Relaxed structures: P41212 MgAs4(100) on Cmce P(010)

1 cell of MgAs4(100) on 6 of P(010), with [010] along [10-1]; the film is strained by +3.8% and −0.5% in the plane and −1.4% along its normal. The learned potential PET-MAD placed the film on the substrate, for up to three pairs of terminations. DFT then relaxed up to 6 Å on each side of the interface, with the rest of the substrate held and the rest of the film rigid, and the same atoms of each slab alone.

The interface (72 As, 18 Mg and 120 P atoms), relaxed in r2SCAN+rVV10:
210
Lattice="3.2871 4.4837 0 -13.1486 8.9673 0 0 0 64" pbc="T T F"
P -0.008 0.436 6.927
P -1.651 1.893 6.934
P -6.582 4.92 6.927
P -3.295 4.92 6.927
P -0.008 4.92 6.927
P -8.226 6.376 6.934
P -4.939 6.376 6.934
P -1.651 6.376 6.934
P -9.87 9.404 6.927
P -6.582 9.404 6.927
P -11.513 10.86 6.934
P -8.226 10.86 6.934
P -1.651 2.674 9.024
P 1.636 2.674 9.024
P -3.296 4.137 9.019
P -0.009 4.137 9.019
P -8.225 7.158 9.024
P -4.938 7.158 9.024
P -1.651 7.158 9.024
P -9.87 8.621 9.019
P -6.583 8.621 9.019
P -3.296 8.621 9.019
P -8.225 11.642 9.024
P -9.87 13.105 9.019
P 0 1.855 12.239
P -4.931 4.871 12.239
P -1.644 4.871 12.239
P 1.644 4.871 12.239
P -6.574 6.339 12.239
P -3.287 6.339 12.239
P 0 6.339 12.239
P -11.505 9.354 12.239
P -8.218 9.354 12.239
P -4.931 9.354 12.239
P -9.861 10.822 12.239
P -6.574 10.822 12.239
P -3.287 2.629 14.35
P 0 2.629 14.35
P -4.931 4.097 14.35
P -1.644 4.097 14.35
P 1.644 4.097 14.35
P -9.861 7.112 14.35
P -6.574 7.112 14.35
P -3.287 7.112 14.35
P -11.505 8.58 14.35
P -8.218 8.58 14.35
P -4.931 8.58 14.35
P -9.861 11.596 14.35
P 0 0.387 17.569
P -1.644 1.855 17.569
P -6.574 4.871 17.569
P -3.287 4.871 17.569
P 0 4.871 17.569
P -8.218 6.339 17.569
P -4.931 6.339 17.569
P -1.644 6.339 17.569
P -9.861 9.354 17.569
P -6.574 9.354 17.569
P -11.505 10.822 17.569
P -8.218 10.822 17.569
P -1.644 2.629 19.68
P 1.644 2.629 19.68
P -3.287 4.097 19.68
P 0 4.097 19.68
P -8.218 7.112 19.68
P -4.931 7.112 19.68
P -1.644 7.112 19.68
P -9.861 8.58 19.68
P -6.574 8.58 19.68
P -3.287 8.58 19.68
P -8.218 11.596 19.68
P -9.861 13.064 19.68
P 0 1.855 22.898
P -4.931 4.871 22.898
P -1.644 4.871 22.898
P 1.644 4.871 22.898
P -6.574 6.339 22.898
P -3.287 6.339 22.898
P 0 6.339 22.898
P -11.505 9.354 22.898
P -8.218 9.354 22.898
P -4.931 9.354 22.898
P -9.861 10.822 22.898
P -6.574 10.822 22.898
P -3.287 2.629 25.009
P 0 2.629 25.009
P -4.931 4.097 25.009
P -1.644 4.097 25.009
P 1.644 4.097 25.009
P -9.861 7.112 25.009
P -6.574 7.112 25.009
P -3.287 7.112 25.009
P -11.505 8.58 25.009
P -8.218 8.58 25.009
P -4.931 8.58 25.009
P -9.861 11.596 25.009
P -0.005 4.947 28.034
P -1.616 1.916 28.11
P 0.013 0.415 28.214
P -3.297 4.927 28.245
P -1.662 6.412 28.2
P -9.834 9.357 28.235
P -11.473 10.832 28.182
P -6.57 4.906 28.297
P -8.208 6.379 28.327
P -4.944 6.394 28.292
P -6.555 9.384 28.305
P -8.205 10.846 28.273
P -1.611 2.686 30.22
P -0.001 4.223 30.156
P 1.585 2.69 30.278
P -1.61 7.113 30.348
P -9.853 13.058 30.335
P -3.272 4.125 30.352
P -4.919 7.143 30.416
P -8.214 7.163 30.439
P -9.865 8.635 30.368
P -6.56 8.627 30.427
P -3.255 8.593 30.404
P -8.194 11.599 30.401
Mg 0.429 1.118 32.604
As -0.464 3.63 32.995
As -10.251 9.945 33.405
As -3.842 2.655 33.956
As 1.641 4.363 33.974
As -1.889 3.741 34.917
As -2.612 7.724 34.95
Mg -10.035 7.799 34.976
As -10.986 11.322 35.286
As -6.04 9.664 35.368
As 1.02 5.917 35.77
As -5.743 5.509 35.859
As -9.061 12.42 36.287
As -8.042 8.914 36.56
Mg -1.622 5.898 36.773
Mg 0.212 1.367 37.315
As -4.495 9.691 37.252
As -4.126 5.647 37.696
As -8.599 10.82 38.03
As -0.501 3.815 38.18
As -7.673 7.373 38.401
As -4.129 3.429 38.638
As -10.729 9.973 38.81
As 1.587 4.572 39.217
Mg -5.092 7.576 39.339
Mg -10.026 7.587 39.903
As -2.08 3.721 40.032
As -2.526 7.739 40.396
As -11.111 11.56 40.619
As -6.067 9.615 40.844
As -2.147 1.543 41.106
As -5.723 5.487 41.301
As -8.985 12.394 41.474
As -8.152 8.831 41.874
Mg -1.473 5.824 42.001
Mg 0.173 1.328 42.57
As -4.486 9.68 42.698
As -4.038 5.659 43.06
As -8.604 10.808 43.282
As -0.496 3.783 43.506
As -7.705 7.378 43.767
As -4.129 3.429 43.964
As -10.729 9.973 44.136
As 1.587 4.572 44.542
Mg -5.092 7.576 44.664
Mg -10.026 7.587 45.228
As -2.08 3.721 45.358
As -2.526 7.739 45.721
As -11.111 11.56 45.944
As -6.067 9.615 46.169
As -2.147 1.543 46.431
As -5.723 5.487 46.627
As -8.985 12.394 46.8
As -8.152 8.831 47.2
Mg -1.473 5.824 47.326
Mg 0.173 1.328 47.895
As -4.486 9.68 48.023
As -4.038 5.659 48.385
As -8.604 10.808 48.607
As -0.496 3.783 48.832
As -7.705 7.378 49.093
As -4.129 3.429 49.289
As -10.729 9.973 49.461
As 1.587 4.572 49.867
Mg -5.092 7.576 49.989
Mg -10.026 7.587 50.554
As -2.08 3.721 50.683
As -2.526 7.739 51.047
As -11.111 11.56 51.27
As -6.067 9.615 51.495
As -2.137 1.542 51.745
As -5.718 5.496 51.861
As -8.995 12.377 52.149
Mg -1.449 5.846 52.583
As -8.09 8.827 52.612
Mg 0.153 1.263 53.202
As -7.716 5.304 53.311
As -3.983 5.547 53.529
As -8.515 10.847 53.976
As -0.611 3.731 54.165
As -7.609 7.412 54.524
As -4.418 3.417 54.619
As -10.59 9.79 54.722
Mg -4.855 7.595 54.889
As 1.498 4.599 55.13
As 1.206 2.271 55.887
As -2.319 3.571 55.953
As -2.753 8.188 56.417
Mg -1.603 5.972 56.899
As 1.048 5.92 57.132

The strained slab of P41212 MgAs4(100) alone (72 As and 18 Mg atoms), relaxed in r2SCAN+rVV10:
90
Lattice="3.2871 4.4837 0 -13.1486 8.9673 0 0 0 38.4" pbc="T T F"
As -0.447 3.65 6.971
Mg 0.434 1.143 7.226
As -10.213 9.918 7.683
As 1.605 4.28 8.149
As -3.875 2.646 8.206
As -1.83 3.739 8.962
Mg -10.025 7.802 9.281
As -2.59 7.752 9.276
As -10.97 11.29 9.541
As -6.011 9.675 9.669
As 1.089 5.933 9.909
As -5.719 5.531 10.163
As -9.066 12.423 10.549
As -8.014 8.914 10.841
Mg -1.569 5.871 10.999
Mg 0.216 1.355 11.585
As -4.472 9.704 11.555
As -4.074 5.643 11.967
As -8.595 10.825 12.292
As -0.486 3.803 12.423
As -7.654 7.386 12.693
As -4.113 3.417 12.891
As -10.713 9.961 13.063
As 1.603 4.56 13.469
Mg -5.076 7.564 13.591
Mg -10.01 7.575 14.155
As -2.064 3.709 14.285
As -2.511 7.728 14.648
As -11.095 11.548 14.872
As -6.051 9.603 15.097
As -2.131 1.531 15.358
As -5.707 5.475 15.554
As -8.969 12.382 15.727
As -8.136 8.819 16.127
Mg -1.457 5.812 16.253
Mg 0.189 1.317 16.822
As -4.47 9.669 16.951
As -4.023 5.647 17.312
As -8.588 10.797 17.534
As -0.48 3.771 17.759
As -7.689 7.366 18.02
As -4.113 3.417 18.216
As -10.713 9.961 18.389
As 1.603 4.56 18.795
Mg -5.076 7.564 18.916
Mg -10.01 7.575 19.481
As -2.064 3.709 19.61
As -2.511 7.728 19.974
As -11.095 11.548 20.197
As -6.051 9.603 20.422
As -2.131 1.531 20.684
As -5.707 5.475 20.879
As -8.969 12.382 21.052
As -8.136 8.819 21.452
Mg -1.457 5.812 21.579
Mg 0.189 1.317 22.148
As -4.47 9.669 22.276
As -4.023 5.647 22.638
As -8.588 10.797 22.86
As -0.48 3.771 23.085
As -7.689 7.366 23.345
As -4.113 3.417 23.542
As -10.713 9.961 23.714
As 1.603 4.56 24.12
Mg -5.076 7.564 24.242
Mg -10.01 7.575 24.806
As -2.064 3.709 24.936
As -2.511 7.728 25.299
As -11.095 11.548 25.523
As -6.051 9.603 25.747
As -2.121 1.531 25.998
As -5.702 5.484 26.113
As -8.979 12.366 26.402
Mg -1.433 5.834 26.836
As -8.074 8.815 26.865
Mg 0.169 1.252 27.454
As -7.7 5.292 27.564
As -3.967 5.535 27.782
As -8.499 10.835 28.229
As -0.595 3.72 28.418
As -7.593 7.401 28.777
As -4.402 3.405 28.872
As -10.575 9.779 28.974
Mg -4.84 7.583 29.141
As 1.514 4.588 29.383
As 1.222 2.26 30.14
As -2.303 3.559 30.206
As -2.737 8.177 30.67
Mg -1.587 5.96 31.152
As 1.064 5.908 31.384

The interface (72 As, 18 Mg and 120 P atoms), relaxed in r2SCAN+rVV10:
210
Lattice="3.2871 4.4837 0 -13.1486 8.9673 0 0 0 64.8" pbc="T T F"
P -0.008 0.436 6.831
P -1.651 1.893 6.838
P -6.582 4.92 6.831
P -3.295 4.92 6.831
P -0.008 4.92 6.831
P -8.226 6.376 6.838
P -4.939 6.376 6.838
P -1.651 6.376 6.838
P -9.87 9.404 6.831
P -6.582 9.404 6.831
P -11.513 10.86 6.838
P -8.226 10.86 6.838
P -1.651 2.674 8.928
P 1.636 2.674 8.928
P -3.296 4.137 8.923
P -0.009 4.137 8.923
P -8.225 7.158 8.928
P -4.938 7.158 8.928
P -1.651 7.158 8.928
P -9.87 8.621 8.923
P -6.583 8.621 8.923
P -3.296 8.621 8.923
P -8.225 11.642 8.928
P -9.87 13.105 8.923
P 0 1.855 12.143
P -4.931 4.871 12.143
P -1.644 4.871 12.143
P 1.644 4.871 12.143
P -6.574 6.339 12.143
P -3.287 6.339 12.143
P 0 6.339 12.143
P -11.505 9.354 12.143
P -8.218 9.354 12.143
P -4.931 9.354 12.143
P -9.861 10.822 12.143
P -6.574 10.822 12.143
P -3.287 2.629 14.254
P 0 2.629 14.254
P -4.931 4.097 14.254
P -1.644 4.097 14.254
P 1.644 4.097 14.254
P -9.861 7.112 14.254
P -6.574 7.112 14.254
P -3.287 7.112 14.254
P -11.505 8.58 14.254
P -8.218 8.58 14.254
P -4.931 8.58 14.254
P -9.861 11.596 14.254
P 0 0.387 17.473
P -1.644 1.855 17.473
P -6.574 4.871 17.473
P -3.287 4.871 17.473
P 0 4.871 17.473
P -8.218 6.339 17.473
P -4.931 6.339 17.473
P -1.644 6.339 17.473
P -9.861 9.354 17.473
P -6.574 9.354 17.473
P -11.505 10.822 17.473
P -8.218 10.822 17.473
P -1.644 2.629 19.584
P 1.644 2.629 19.584
P -3.287 4.097 19.584
P 0 4.097 19.584
P -8.218 7.112 19.584
P -4.931 7.112 19.584
P -1.644 7.112 19.584
P -9.861 8.58 19.584
P -6.574 8.58 19.584
P -3.287 8.58 19.584
P -8.218 11.596 19.584
P -9.861 13.064 19.584
P 0 1.855 22.803
P -4.931 4.871 22.803
P -1.644 4.871 22.803
P 1.644 4.871 22.803
P -6.574 6.339 22.803
P -3.287 6.339 22.803
P 0 6.339 22.803
P -11.505 9.354 22.803
P -8.218 9.354 22.803
P -4.931 9.354 22.803
P -9.861 10.822 22.803
P -6.574 10.822 22.803
P -3.287 2.629 24.914
P 0 2.629 24.914
P -4.931 4.097 24.914
P -1.644 4.097 24.914
P 1.644 4.097 24.914
P -9.861 7.112 24.914
P -6.574 7.112 24.914
P -3.287 7.112 24.914
P -11.505 8.58 24.914
P -8.218 8.58 24.914
P -4.931 8.58 24.914
P -9.861 11.596 24.914
P -1.631 6.286 28.047
P -0.009 0.289 28.133
P -3.28 4.812 28.091
P 0.001 4.801 28.116
P -4.932 6.28 28.123
P -11.503 10.724 28.098
P -1.637 1.782 28.152
P -6.576 4.806 28.154
P -8.22 6.282 28.152
P -9.849 9.257 28.157
P -6.565 9.279 28.163
P -8.216 10.743 28.17
P 1.647 2.501 30.214
P -1.675 2.624 30.249
P 0.044 4.027 30.244
P -3.318 4.105 30.231
P -4.916 7.019 30.25
P -1.626 7.051 30.162
P -9.871 12.97 30.247
P -8.213 7.039 30.269
P -9.862 8.51 30.282
P -6.558 8.495 30.272
P -3.279 8.501 30.257
P -8.214 11.515 30.287
Mg 0.998 5.712 32.55
As -1.623 5.651 32.959
As 2.218 3.517 33.411
As -1.398 3.455 33.903
As -12.082 8.791 34.337
Mg -2.25 7.231 34.98
As 0.673 3.513 35.274
As -2.982 3.016 35.687
As -6.607 4.997 35.993
As -8.466 11.511 36.009
As 0.663 1.283 36.27
As -9.57 7.527 36.51
As -2.997 5.208 36.64
As -5.373 8.552 36.986
Mg 1.347 5.551 37.201
Mg -10.241 10.03 37.783
As -5.086 4.926 37.907
As -1.254 5.395 38.305
As -5.859 10.509 38.413
As 2.278 3.517 38.701
As -4.945 7.135 38.937
As -1.366 3.146 39.154
As -7.966 9.69 39.326
As -12.085 8.772 39.733
Mg -2.328 7.293 39.854
Mg -7.262 7.304 40.419
As 0.684 3.438 40.548
As -3.05 2.973 40.912
As -8.348 11.277 41.135
As -6.59 4.848 41.36
As 0.616 1.26 41.622
As -2.96 5.204 41.817
As -9.508 7.627 41.99
As -5.389 8.548 42.39
Mg 1.291 5.541 42.517
Mg -10.212 10.013 43.086
As -5.009 4.914 43.214
As -1.275 5.376 43.576
As -5.841 10.525 43.798
As 2.267 3.5 44.022
As -4.942 7.095 44.283
As -1.366 3.146 44.48
As -7.966 9.69 44.652
As -12.085 8.772 45.058
Mg -2.328 7.293 45.18
Mg -7.262 7.304 45.744
As 0.684 3.438 45.874
As -3.05 2.973 46.237
As -8.348 11.277 46.46
As -6.59 4.848 46.685
As 0.616 1.26 46.947
As -2.96 5.204 47.143
As -9.508 7.627 47.316
As -5.389 8.548 47.716
Mg 1.291 5.541 47.842
Mg -10.212 10.013 48.411
As -5.009 4.914 48.539
As -1.275 5.376 48.901
As -5.841 10.525 49.123
As 2.267 3.5 49.348
As -4.942 7.095 49.609
As -1.366 3.146 49.805
As -7.966 9.69 49.977
As -12.085 8.772 50.383
Mg -2.328 7.293 50.505
Mg -7.262 7.304 51.07
As 0.684 3.438 51.199
As -3.05 2.973 51.563
As -8.348 11.277 51.786
As -6.59 4.848 52.011
As 0.634 1.276 52.261
As -2.96 5.21 52.478
As -9.524 7.668 52.56
As -5.386 8.464 52.999
Mg 1.358 5.587 53.195
Mg -10.233 10.063 53.746
As -5.006 4.867 53.895
As -1.269 5.291 54.212
As -5.865 10.485 54.265
As 2.333 3.557 54.685
As -4.978 7.058 54.947
As -1.232 3.119 55.006
As -7.943 9.756 55.198
As -12.008 8.811 55.66
Mg -7.492 7.289 55.938
As 0.666 3.474 56.483
As -8.002 11.344 57.036
As 0.667 1.282 57.559
Mg -9.929 9.73 57.917
As -9.146 7.276 58.006

The strained slab of P41212 MgAs4(100) alone (72 As and 18 Mg atoms), relaxed in r2SCAN+rVV10:
90
Lattice="3.2871 4.4837 0 -13.1486 8.9673 0 0 0 38.4" pbc="T T F"
As -1.69 5.635 6.548
Mg 0.896 5.707 6.702
As 2.261 3.491 7.166
As -1.392 3.511 7.602
As -12.077 8.82 8.154
Mg -2.184 7.205 8.633
As 0.686 3.528 8.995
As -2.952 3.054 9.427
As -6.581 4.963 9.741
As -8.443 11.566 9.846
As 0.644 1.326 10.059
As -9.515 7.526 10.271
As -2.974 5.24 10.383
As -5.349 8.549 10.75
Mg 1.345 5.569 10.951
Mg -10.241 10.042 11.54
As -5.058 4.921 11.65
As -1.241 5.409 12.062
As -5.833 10.507 12.178
As 2.29 3.537 12.463
As -4.932 7.124 12.696
As -1.353 3.158 12.913
As -7.953 9.701 13.086
As -12.072 8.784 13.492
Mg -2.315 7.304 13.614
Mg -7.25 7.315 14.178
As 0.697 3.449 14.308
As -3.037 2.984 14.671
As -8.335 11.288 14.894
As -6.578 4.86 15.119
As 0.629 1.271 15.381
As -2.947 5.215 15.577
As -9.495 7.639 15.749
As -5.376 8.559 16.15
Mg 1.304 5.553 16.276
Mg -10.199 10.024 16.845
As -4.997 4.925 16.973
As -1.262 5.388 17.335
As -5.828 10.537 17.557
As 2.28 3.511 17.782
As -4.929 7.107 18.043
As -1.353 3.158 18.239
As -7.953 9.701 18.411
As -12.072 8.784 18.817
Mg -2.315 7.304 18.939
Mg -7.25 7.315 19.504
As 0.697 3.449 19.633
As -3.037 2.984 19.997
As -8.335 11.288 20.22
As -6.578 4.86 20.445
As 0.629 1.271 20.707
As -2.947 5.215 20.902
As -9.495 7.639 21.075
As -5.376 8.559 21.475
Mg 1.304 5.553 21.601
Mg -10.199 10.024 22.17
As -4.997 4.925 22.299
As -1.262 5.388 22.661
As -5.828 10.537 22.882
As 2.28 3.511 23.107
As -4.929 7.107 23.368
As -1.353 3.158 23.564
As -7.953 9.701 23.737
As -12.072 8.784 24.143
Mg -2.315 7.304 24.265
Mg -7.25 7.315 24.829
As 0.697 3.449 24.959
As -3.037 2.984 25.322
As -8.335 11.288 25.545
As -6.578 4.86 25.77
As 0.647 1.288 26.02
As -2.947 5.221 26.237
As -9.511 7.679 26.32
As -5.373 8.475 26.759
Mg 1.371 5.599 26.954
Mg -10.22 10.075 27.505
As -4.993 4.878 27.655
As -1.256 5.303 27.971
As -5.852 10.496 28.024
As 2.346 3.568 28.445
As -4.965 7.069 28.706
As -1.22 3.13 28.765
As -7.93 9.767 28.957
As -11.995 8.822 29.419
Mg -7.479 7.301 29.697
As 0.679 3.485 30.242
As -7.989 11.356 30.795
As 0.68 1.294 31.318
Mg -9.916 9.741 31.677
As -9.133 7.287 31.765
